Relaxed structures from a DFT study of Ni(CH3CH(CH3)NC(CH2)NCH(CH3)CH3) adsorbed on Ni/Si-terminated NiSi(111)

They can include metastable forms and reference structures, such as a clean host or a free molecule. Learned potentials proposed many of the starting structures, and made any amorphous part.

A slab (C8H16N2Ni57Si64), relaxed in rev-vdW-DF2 with the first 68 atoms held:
147
Lattice="12.7812 0 0 -2.3901 12.0786 0 0 0 27.5" pbc="T T F"
Si 12.391 1.375 6
Si 5.402 4.395 6
Si 11.195 7.415 6
Si 4.207 10.434 6
Ni 7.761 0.351 6.214
Ni 0.773 3.371 6.214
Ni 6.566 6.391 6.214
Ni -0.422 9.41 6.214
Si 2.795 2.331 6.349
Si 8.588 5.351 6.349
Si 1.6 8.37 6.349
Si 7.393 11.39 6.349
Si 8.068 2.721 6.425
Si 1.08 5.741 6.425
Si 6.873 8.76 6.425
Si -0.115 11.78 6.425
Ni 10.09 1.681 6.56
Ni 3.102 4.701 6.56
Ni 8.895 7.721 6.56
Ni 1.907 10.74 6.56
Si 5.46 0.657 6.774
Si 11.253 3.677 6.774
Si 4.265 6.697 6.774
Si 10.058 9.716 6.774
Ni 4.741 2.824 7.511
Ni 10.534 5.844 7.511
Ni 3.546 8.863 7.511
Ni 9.339 11.883 7.511
Ni 1.213 1.257 7.78
Ni 7.007 4.277 7.78
Ni 0.018 7.296 7.78
Ni 5.811 10.316 7.78
Si 7.483 0.404 8.517
Si 0.494 3.424 8.517
Si 6.288 6.443 8.517
Si -0.701 9.463 8.517
Ni 8.646 2.4 8.731
Ni 1.658 5.42 8.731
Ni 7.451 8.439 8.731
Ni 0.463 11.459 8.731
Si 10.668 1.36 8.866
Si 3.16 1.75 8.942
Si 3.68 4.379 8.866
Si 8.953 4.77 8.942
Si 9.473 7.399 8.866
Si 1.965 7.789 8.942
Si 2.485 10.419 8.866
Si 7.758 10.809 8.942
Ni 5.182 0.71 9.077
Ni 10.975 3.73 9.077
Ni 3.987 6.749 9.077
Ni 9.78 9.769 9.077
Si 6.345 2.706 9.291
Si -0.643 5.725 9.291
Si 5.15 8.745 9.291
Si -1.838 11.765 9.291
Ni -0.167 1.853 10.028
Ni 5.627 4.873 10.028
Ni -1.362 7.892 10.028
Ni 4.432 10.912 10.028
Ni 9.087 0.286 10.296
Ni 2.099 3.305 10.296
Ni 7.892 6.325 10.296
Ni 0.903 9.345 10.296
Si 8.368 2.453 11.033
Si 1.38 5.472 11.033
Si 7.173 8.492 11.033
Si 0.185 11.512 11.033
Ni 3.732 1.425 11.239
Ni 9.52 4.439 11.226
Ni 8.352 10.484 11.234
Ni 2.519 7.488 11.274
Si 5.76 0.381 11.419
Si 11.519 3.362 11.413
Si 4.531 6.397 11.418
Si 10.372 9.434 11.419
Si 2.857 9.838 11.417
Si 11.037 0.745 11.509
Si 4.028 3.788 11.506
Si 9.835 6.806 11.459
Ni 6.061 2.741 11.597
Ni -0.938 5.745 11.567
Ni 4.875 8.773 11.569
Ni -2.096 11.792 11.585
Si 1.421 1.741 11.752
Si 7.239 4.738 11.782
Si 0.219 7.768 11.787
Si 6.064 10.775 11.781
Ni 0.668 3.927 12.523
Ni 6.487 6.902 12.515
Ni 7.691 0.878 12.58
Ni -0.538 10.015 12.717
Ni 8.713 8.317 12.811
Ni 1.75 11.378 12.769
Ni 9.942 2.293 12.855
Ni 2.94 5.368 12.863
Si 3.314 1.372 13.586
Si 9.195 4.344 13.632
Ni 3.342 9.456 13.599
Si 8.105 10.409 13.634
Ni 4.486 3.481 13.747
Ni 10.28 6.457 13.686
Si 2.155 7.407 13.669
Ni 11.576 0.43 13.764
Ni 1.02 1.713 13.915
Si -0.561 5.366 13.941
Si 5.272 8.343 13.938
Si 10.626 8.805 13.933
Si 6.426 2.306 13.985
Si 11.853 2.861 14.031
Ni 6.83 4.59 13.964
Si 4.912 5.846 14.031
Ni -0.171 7.651 13.97
Ni 5.702 10.617 13.971
Si 3.73 11.759 13.995
Si 9.329 0.467 14.243
Si 2.252 3.598 14.22
Si 8.064 6.508 14.232
Si 1.157 9.652 14.243
Si -1.549 11.523 14.19
Ni 4.866 1.075 15.179
N 1.167 10.24 15.895
C -0.991 11.342 16.129
C 0.471 11.41 16.25
H 2.391 8.664 16.408
H -1.391 10.371 16.454
H 0.857 0.089 16.6
N 3.562 0.416 16.55
H 4.217 3.068 16.561
H 2.028 1.877 16.768
H 3.746 10.707 16.849
C 1.928 9.507 16.952
C 2.903 1.496 17.334
C 3.886 2.646 17.525
H 0.185 8.32 17.498
C 3.057 10.301 17.604
C 0.959 8.933 17.986
H 4.777 2.303 18.073
H 3.415 3.46 18.096
H 2.674 11.136 18.205
H 3.626 9.629 18.265
H 1.749 0.136 18.628
H 0.462 9.738 18.551
C 2.453 0.974 18.704
H 1.5 8.301 18.706
H 3.327 0.637 19.282
H 1.963 1.782 19.266

A slab (C8H16N2Ni57Si64), relaxed in rev-vdW-DF2 with the first 68 atoms held:
147
Lattice="12.7812 0 0 -2.3901 12.0786 0 0 0 27.5" pbc="T T F"
Si 12.391 1.375 6
Si 5.402 4.395 6
Si 11.195 7.415 6
Si 4.207 10.434 6
Ni 7.761 0.351 6.214
Ni 0.773 3.371 6.214
Ni 6.566 6.391 6.214
Ni -0.422 9.41 6.214
Si 2.795 2.331 6.349
Si 8.588 5.351 6.349
Si 1.6 8.37 6.349
Si 7.393 11.39 6.349
Si 8.068 2.721 6.425
Si 1.08 5.741 6.425
Si 6.873 8.76 6.425
Si -0.115 11.78 6.425
Ni 10.09 1.681 6.56
Ni 3.102 4.701 6.56
Ni 8.895 7.721 6.56
Ni 1.907 10.74 6.56
Si 5.46 0.657 6.774
Si 11.253 3.677 6.774
Si 4.265 6.697 6.774
Si 10.058 9.716 6.774
Ni 4.741 2.824 7.511
Ni 10.534 5.844 7.511
Ni 3.546 8.863 7.511
Ni 9.339 11.883 7.511
Ni 1.213 1.257 7.78
Ni 7.007 4.277 7.78
Ni 0.018 7.296 7.78
Ni 5.811 10.316 7.78
Si 7.483 0.404 8.517
Si 0.494 3.424 8.517
Si 6.288 6.443 8.517
Si -0.701 9.463 8.517
Ni 8.646 2.4 8.731
Ni 1.658 5.42 8.731
Ni 7.451 8.439 8.731
Ni 0.463 11.459 8.731
Si 10.668 1.36 8.866
Si 3.16 1.75 8.942
Si 3.68 4.379 8.866
Si 8.953 4.77 8.942
Si 9.473 7.399 8.866
Si 1.965 7.789 8.942
Si 2.485 10.419 8.866
Si 7.758 10.809 8.942
Ni 5.182 0.71 9.077
Ni 10.975 3.73 9.077
Ni 3.987 6.749 9.077
Ni 9.78 9.769 9.077
Si 6.345 2.706 9.291
Si -0.643 5.725 9.291
Si 5.15 8.745 9.291
Si -1.838 11.765 9.291
Ni -0.167 1.853 10.028
Ni 5.627 4.873 10.028
Ni -1.362 7.892 10.028
Ni 4.432 10.912 10.028
Ni 9.087 0.286 10.296
Ni 2.099 3.305 10.296
Ni 7.892 6.325 10.296
Ni 0.903 9.345 10.296
Si 8.368 2.453 11.033
Si 1.38 5.472 11.033
Si 7.173 8.492 11.033
Si 0.185 11.512 11.033
Ni 3.733 1.421 11.236
Ni 2.531 7.471 11.213
Ni 8.325 10.488 11.221
Ni 9.509 4.466 11.273
Si 5.738 0.34 11.419
Si 11.529 3.392 11.411
Si 4.028 3.79 11.436
Si 4.533 6.424 11.375
Si 9.845 6.825 11.438
Si 10.366 9.45 11.397
Si 11.015 0.787 11.485
Ni 6.038 2.708 11.539
Si 2.849 9.811 11.497
Ni -0.923 5.767 11.583
Ni 4.881 8.772 11.592
Ni -2.128 11.813 11.573
Si 1.446 1.72 11.789
Si 7.228 4.712 11.836
Si 0.248 7.771 11.792
Si 6.035 10.794 11.805
Ni 7.686 0.89 12.545
Ni 0.697 3.892 12.523
Ni -0.478 9.953 12.546
Ni 6.431 6.904 12.616
Ni 2.909 5.304 12.838
Ni 8.796 8.397 12.772
Ni 9.939 2.35 12.861
Ni 1.772 11.347 12.868
Si 3.392 1.304 13.64
Ni 4.497 3.407 13.643
Si 2.227 7.382 13.595
Si 8.057 10.523 13.583
Ni 11.508 0.499 13.723
Si 9.203 4.405 13.664
Ni 10.344 6.491 13.662
Ni 3.357 9.468 13.744
Si 6.466 2.361 13.89
Si -0.503 5.354 13.947
Si 4.815 5.709 13.898
Si -1.757 11.39 13.944
Ni 1.043 1.587 13.979
Si 11.906 2.856 14.033
Ni -0.13 7.632 13.982
Si 10.728 8.872 14.008
Ni 5.668 10.734 14.021
Si 3.707 11.884 14.027
Ni 6.86 4.689 14.115
Si 5.303 8.411 14.069
Si 2.286 3.486 14.232
Si 8.183 6.684 14.198
Si 9.283 0.579 14.274
Si 1.117 9.537 14.262
Ni 7.332 8.793 14.79
N 5.082 6.656 15.475
C 6.384 6.139 15.868
N 7.497 7.066 15.881
H 3.244 7.401 16.01
C 6.546 4.819 16.275
H 5.676 4.194 16.465
H 3.237 4.923 16.546
H 10.286 6.78 16.521
C 4.085 6.938 16.559
H 7.482 4.504 16.735
H 9.191 9.091 16.716
H 9.397 5.316 16.981
H 4.977 8.873 17.026
C 9.547 6.377 17.229
C 8.251 7.184 17.186
C 3.56 5.692 17.265
C 4.63 7.967 17.544
C 8.518 8.658 17.477
H 7.585 9.241 17.493
H 4.312 5.256 17.939
H 2.685 5.968 17.872
H 7.561 6.788 17.951
H 5.465 7.551 18.131
H 9.978 6.432 18.24
H 3.838 8.253 18.25
H 9.014 8.77 18.454

A slab (C8H16N2Ni57Si64), relaxed in rev-vdW-DF2 with the first 68 atoms held:
147
Lattice="12.7812 0 0 -2.3901 12.0786 0 0 0 27.5" pbc="T T F"
Si 12.391 1.375 6
Si 5.402 4.395 6
Si 11.195 7.415 6
Si 4.207 10.434 6
Ni 7.761 0.351 6.214
Ni 0.773 3.371 6.214
Ni 6.566 6.391 6.214
Ni -0.422 9.41 6.214
Si 2.795 2.331 6.349
Si 8.588 5.351 6.349
Si 1.6 8.37 6.349
Si 7.393 11.39 6.349
Si 8.068 2.721 6.425
Si 1.08 5.741 6.425
Si 6.873 8.76 6.425
Si -0.115 11.78 6.425
Ni 10.09 1.681 6.56
Ni 3.102 4.701 6.56
Ni 8.895 7.721 6.56
Ni 1.907 10.74 6.56
Si 5.46 0.657 6.774
Si 11.253 3.677 6.774
Si 4.265 6.697 6.774
Si 10.058 9.716 6.774
Ni 4.741 2.824 7.511
Ni 10.534 5.844 7.511
Ni 3.546 8.863 7.511
Ni 9.339 11.883 7.511
Ni 1.213 1.257 7.78
Ni 7.007 4.277 7.78
Ni 0.018 7.296 7.78
Ni 5.811 10.316 7.78
Si 7.483 0.404 8.517
Si 0.494 3.424 8.517
Si 6.288 6.443 8.517
Si -0.701 9.463 8.517
Ni 8.646 2.4 8.731
Ni 1.658 5.42 8.731
Ni 7.451 8.439 8.731
Ni 0.463 11.459 8.731
Si 10.668 1.36 8.866
Si 3.16 1.75 8.942
Si 3.68 4.379 8.866
Si 8.953 4.77 8.942
Si 9.473 7.399 8.866
Si 1.965 7.789 8.942
Si 2.485 10.419 8.866
Si 7.758 10.809 8.942
Ni 5.182 0.71 9.077
Ni 10.975 3.73 9.077
Ni 3.987 6.749 9.077
Ni 9.78 9.769 9.077
Si 6.345 2.706 9.291
Si -0.643 5.725 9.291
Si 5.15 8.745 9.291
Si -1.838 11.765 9.291
Ni -0.167 1.853 10.028
Ni 5.627 4.873 10.028
Ni -1.362 7.892 10.028
Ni 4.432 10.912 10.028
Ni 9.087 0.286 10.296
Ni 2.099 3.305 10.296
Ni 7.892 6.325 10.296
Ni 0.903 9.345 10.296
Si 8.368 2.453 11.033
Si 1.38 5.472 11.033
Si 7.173 8.492 11.033
Si 0.185 11.512 11.033
Ni 3.728 1.425 11.225
Ni 9.514 4.44 11.224
Ni 8.341 10.485 11.21
Ni 2.53 7.5 11.299
Si 5.752 0.388 11.424
Si 11.524 3.375 11.411
Si 4.547 6.405 11.413
Si 10.364 9.435 11.414
Si 2.85 9.859 11.391
Si 11.024 0.77 11.504
Si 4.037 3.79 11.494
Si 9.822 6.809 11.482
Ni 6.053 2.739 11.554
Ni -0.943 5.752 11.567
Ni 4.882 8.774 11.559
Ni -2.112 11.804 11.603
Si 1.439 1.732 11.793
Si 7.231 4.745 11.8
Si 0.226 7.754 11.787
Si 6.052 10.791 11.77
Ni 0.684 3.917 12.546
Ni 6.501 6.929 12.534
Ni -0.488 9.947 12.594
Ni 7.616 0.889 12.708
Ni 2.946 5.346 12.845
Ni 8.747 8.383 12.832
Ni 1.764 11.385 12.814
Ni 9.927 2.336 12.859
Ni 3.333 9.398 13.535
Si 3.486 1.432 13.602
Si 9.22 4.418 13.626
Si 8.052 10.45 13.597
Ni 11.498 0.491 13.741
Ni 10.326 6.53 13.715
Si 2.16 7.359 13.679
Ni 4.553 3.509 13.755
Si 6.579 2.53 13.873
Si -0.522 5.408 13.936
Si 5.263 8.351 13.945
Ni 5.684 10.607 13.937
Ni 1.05 1.672 13.986
Si 11.879 2.861 14.022
Ni 6.869 4.751 14.008
Si 4.891 5.883 14.022
Ni -0.138 7.707 13.993
Si 10.678 8.899 14.004
Si -1.776 11.407 14.026
Si 3.646 11.659 14.113
Si 2.302 3.576 14.213
Si 8.122 6.624 14.248
Si 9.288 0.477 14.3
Si 1.201 9.643 14.264
Ni 0.212 11.95 14.968
N 1.106 10.294 15.941
C 3.222 11.734 16.029
C 1.767 11.537 16.294
H 5.962 0.609 16.444
H 0.185 8.534 16.488
H 3.812 10.915 16.467
H 4.44 2.131 16.729
N 3.322 0.328 16.834
H 1.954 2.603 16.829
C 0.533 9.436 17.031
H -1.433 10.366 17.045
C 3.779 1.585 17.435
H 2.487 8.554 17.427
C 2.557 2.447 17.735
C -0.67 10.023 17.76
C 1.658 9.023 17.979
H 2.864 3.429 18.123
H -1.114 9.241 18.395
H -0.388 10.876 18.39
H 1.92 1.952 18.484
H 2.048 9.896 18.526
H 5.441 0.677 18.563
C 4.545 1.291 18.732
H 1.282 8.301 18.718
H 4.86 2.235 19.2
H 3.891 0.759 19.438

A slab (C8H16N2Ni57Si64), relaxed in rev-vdW-DF2 with the first 68 atoms held:
147
Lattice="12.7812 0 0 -2.3901 12.0786 0 0 0 27.5" pbc="T T F"
Si 12.391 1.375 6
Si 5.402 4.395 6
Si 11.195 7.415 6
Si 4.207 10.434 6
Ni 7.761 0.351 6.214
Ni 0.773 3.371 6.214
Ni 6.566 6.391 6.214
Ni -0.422 9.41 6.214
Si 2.795 2.331 6.349
Si 8.588 5.351 6.349
Si 1.6 8.37 6.349
Si 7.393 11.39 6.349
Si 8.068 2.721 6.425
Si 1.08 5.741 6.425
Si 6.873 8.76 6.425
Si -0.115 11.78 6.425
Ni 10.09 1.681 6.56
Ni 3.102 4.701 6.56
Ni 8.895 7.721 6.56
Ni 1.907 10.74 6.56
Si 5.46 0.657 6.774
Si 11.253 3.677 6.774
Si 4.265 6.697 6.774
Si 10.058 9.716 6.774
Ni 4.741 2.824 7.511
Ni 10.534 5.844 7.511
Ni 3.546 8.863 7.511
Ni 9.339 11.883 7.511
Ni 1.213 1.257 7.78
Ni 7.007 4.277 7.78
Ni 0.018 7.296 7.78
Ni 5.811 10.316 7.78
Si 7.483 0.404 8.517
Si 0.494 3.424 8.517
Si 6.288 6.443 8.517
Si -0.701 9.463 8.517
Ni 8.646 2.4 8.731
Ni 1.658 5.42 8.731
Ni 7.451 8.439 8.731
Ni 0.463 11.459 8.731
Si 10.668 1.36 8.866
Si 3.16 1.75 8.942
Si 3.68 4.379 8.866
Si 8.953 4.77 8.942
Si 9.473 7.399 8.866
Si 1.965 7.789 8.942
Si 2.485 10.419 8.866
Si 7.758 10.809 8.942
Ni 5.182 0.71 9.077
Ni 10.975 3.73 9.077
Ni 3.987 6.749 9.077
Ni 9.78 9.769 9.077
Si 6.345 2.706 9.291
Si -0.643 5.725 9.291
Si 5.15 8.745 9.291
Si -1.838 11.765 9.291
Ni -0.167 1.853 10.028
Ni 5.627 4.873 10.028
Ni -1.362 7.892 10.028
Ni 4.432 10.912 10.028
Ni 9.087 0.286 10.296
Ni 2.099 3.305 10.296
Ni 7.892 6.325 10.296
Ni 0.903 9.345 10.296
Si 8.368 2.453 11.033
Si 1.38 5.472 11.033
Si 7.173 8.492 11.033
Si 0.185 11.512 11.033
Ni 3.727 1.419 11.225
Ni 2.562 7.463 11.233
Ni 8.329 10.482 11.239
Ni 9.507 4.468 11.267
Si 5.726 0.343 11.412
Si 11.519 3.378 11.417
Si 4.585 6.415 11.422
Si 9.842 6.819 11.426
Si 10.354 9.435 11.423
Si 11.016 0.768 11.507
Si 4.041 3.787 11.46
Si 2.853 9.804 11.506
Ni 6.049 2.726 11.565
Ni -0.92 5.755 11.569
Ni 4.892 8.772 11.586
Ni -2.123 11.798 11.596
Si 6.019 10.801 11.749
Si 1.446 1.717 11.781
Si 7.205 4.751 11.786
Si 0.273 7.755 11.778
Ni 7.655 0.909 12.522
Ni 0.695 3.88 12.51
Ni -0.492 9.937 12.577
Ni 6.457 6.995 12.731
Ni 2.92 5.299 12.811
Ni 8.735 8.354 12.788
Ni 9.928 2.35 12.863
Ni 1.757 11.354 12.852
Si 3.404 1.328 13.631
Si 9.142 4.392 13.648
Ni 10.332 6.436 13.612
Si 2.315 7.396 13.631
Si 7.906 10.436 13.581
Ni 11.473 0.462 13.747
Ni 4.486 3.441 13.688
Ni 3.387 9.497 13.759
Si 6.429 2.351 13.938
Si -0.511 5.323 13.929
Si 4.832 5.79 13.935
Ni 5.614 10.779 13.911
Ni 1.037 1.57 13.964
Si 11.9 2.828 14.032
Ni 6.816 4.636 13.968
Ni -0.085 7.598 13.966
Si 10.724 8.74 13.993
Si -1.76 11.364 13.984
Si 3.665 11.927 14.03
Si 9.238 0.583 14.224
Si 2.269 3.49 14.233
Si 5.425 8.509 14.18
Si 1.143 9.53 14.243
Si 8.156 6.628 14.288
Ni 9.457 10.128 15.168
N 8.094 7.207 15.948
C 5.964 8.365 16.123
C 7.424 8.416 16.238
H 9.219 4.598 16.431
H 10.84 6.583 16.478
H 5.552 7.405 16.468
N 8.145 9.482 16.545
H 11.217 0.054 16.558
H 5.432 9.208 16.575
H 6.629 10.962 16.778
H 7.547 4.804 17.022
C 8.595 5.096 17.19
C 8.771 6.614 17.15
C 10.24 7.002 17.3
H 10.366 8.093 17.296
C 7.504 10.57 17.334
C 8.501 11.709 17.523
H 8.219 7.032 18.011
H 10.433 0.446 18.103
H 9.394 11.353 18.061
H 8.913 4.72 18.174
H 10.632 6.605 18.25
H 6.343 9.217 18.626
C 7.066 10.04 18.704
H 7.943 9.677 19.26
H 6.601 10.849 19.286
